Relaxed surfaces of Mn3P7O17H13 (P1)

Miller indices refer to the conventional cell with roughly a = 12.5 Å, b = 8.4 Å, c = 10.2 Å, alpha = 91.4°, beta = 70.2°, gamma = 81.7°. A slab's termination, or an adsorbate's site, needn't be the most stable one. Unless it was free, the lattice is the bulk crystal's, which may come from another functional.

A (001) slab (52 H, 12 Mn, 68 O and 28 P atoms), relaxed in r2SCAN+rVV10+U with the first 74 atoms held:
160
Lattice="8.4354 0 0 -1.8917 12.3366 0 0 0 32.3603" pbc="T T F"
H -1.093 7.884 12.066
P 0.149 8.527 12.166
P 7.209 0.479 12.324
P 2.526 1.042 12.326
P 7.457 5.132 12.343
P 4.148 9.234 12.304
P 3.786 4.585 12.362
H 2.605 7.714 12.519
H -0.886 11.815 12.516
H 3.513 11.644 12.562
H 1.926 3.511 12.654
H 6.056 3.527 12.695
O 3.5 7.951 12.916
O 5.862 0.068 13.012
O -0.037 12.112 12.962
O 6.931 3.838 13.065
O 2.446 4.223 13.103
H 7.88 1.102 13.374
H 3.234 1.557 13.411
H 4.447 5.28 13.371
H -0.372 5.82 13.399
H 4.809 9.796 13.395
P 0.011 9.2 14.25
H 0.416 7.918 14.727
P 1.939 10.2 14.707
H 1.327 11.466 14.877
H 1.784 9.88 16.079
H 6.311 3.371 16.305
H 2.934 7.518 16.281
H 1.664 3.84 16.354
H 6.719 8.103 16.393
H -0.557 11.495 16.409
H 3.182 12.049 16.371
O 7.076 0.759 16.663
O 2.569 1.078 16.719
O 3.676 4.877 16.702
O -0.779 5.193 16.684
O 4.256 9.332 16.777
H 3.435 1.395 17.1
H 7.604 1.47 17.111
H 0.063 5.508 17.12
H 0.141 9.142 17.104
H 4.167 5.614 17.151
H 5.076 9.649 17.26
P 5.735 0.392 17.392
P 7.023 3.927 17.366
P 2.323 4.489 17.395
P 3.583 8.062 17.393
P -1.113 8.671 17.525
P 0.097 12.149 17.457
O 4.925 1.625 17.766
O -0.362 2.936 17.845
O 1.516 5.718 17.807
O 4.614 7.053 17.88
O 6.465 9.845 17.967
O 1.179 11.278 18.032
O 2.542 8.462 18.426
O 0.928 0.257 18.456
O 2.564 3.512 18.535
O 6.051 4.353 18.456
O -0.867 7.58 18.553
O 4.098 11.778 18.551
Mn 0.952 2.191 19.425
Mn 4.502 2.965 19.418
Mn 5.931 6.331 19.409
Mn 1.102 7.087 19.453
Mn 2.465 10.476 19.47
Mn 6.02 11.287 19.508
O 2.863 1.646 20.325
O 4.532 4.963 20.408
O -0.538 5.867 20.37
O 0.967 9.086 20.389
O 4.413 9.96 20.356
O 7.895 0.89 20.491
H 2.011 3.048 7.241
H 5.712 3.572 7.245
H 6.961 7.218 7.197
H 2.318 7.699 7.25
H 3.536 11.381 7.166
H -0.988 11.993 7.172
O 7.725 4.612 7.535
O 6.749 0.87 7.607
O 3.231 4.962 7.61
O 4.329 8.739 7.594
O -0.117 9.031 7.556
H 2.722 0.703 7.95
H -0.181 5.318 7.988
H 4.102 5.268 7.989
H 0.713 9.364 7.998
H 4.812 9.496 8.023
H 7.585 1.179 8.062
P -0.755 7.777 8.25
P 1.464 0.212 8.336
P 2.662 3.673 8.307
P 6.382 4.248 8.262
P 2.977 8.353 8.287
P 4.217 11.933 8.251
O 5.583 5.486 8.645
O 0.29 6.78 8.729
O 2.167 9.581 8.691
O 5.273 10.936 8.711
O 0.573 1.363 8.773
O 3.744 2.783 8.849
O 1.6 4.088 9.32
O 6.714 8.216 9.338
O 3.206 12.322 9.316
O 6.641 3.296 9.418
O 3.215 7.378 9.427
O -0.202 11.445 9.357
Mn 5.01 2.002 10.321
Mn 0.135 2.796 10.348
Mn 1.606 6.035 10.292
Mn 5.158 6.833 10.287
Mn 6.585 10.212 10.252
Mn 1.749 10.955 10.317
O 3.508 0.613 11.247
O 6.962 1.487 11.216
O 3.517 5.508 11.185
O 0.11 9.733 11.231
O 0.108 4.749 11.346
O 5.185 8.834 11.264
O 6.335 5.95 11.769
O 3.121 10.23 11.779
O 1.493 2.059 11.87
O 1.229 7.494 11.857
O 6.124 11.603 11.867
O 4.584 3.339 11.996
O 5.676 2.076 20.9
O 2.485 6.394 20.909
O 0.585 3.639 21.003
O 5.491 7.746 21.012
O -1.055 10.516 21.024
O 2.042 11.812 21.134
H 6.695 4.005 21.172
P -0.509 4.662 21.307
P 3.498 5.394 21.442
P 3.131 0.717 21.498
P 6.799 1.264 21.479
P 4.679 8.954 21.464
P -0.008 9.512 21.477
H 1.946 3.882 21.668
H 2.863 7.795 21.724
H 6.936 7.935 21.699
H -0.617 11.97 21.787
H 3.509 11.994 21.827
O 2.829 4.139 22.086
O -0.657 8.246 22.144
O 1.792 0.351 22.235
O 3.341 8.548 22.168
O 4.385 12.305 22.197
H 3.79 1.412 22.508
H 7.403 1.954 22.534
H 4.17 5.961 22.524
H 5.355 9.587 22.505
H 0.711 10.043 22.545
P -0.749 5.284 23.406
H -0.393 3.988 23.863
P 1.128 6.333 23.985
H 0.434 7.28 24.782
H 1.368 5.466 25.084
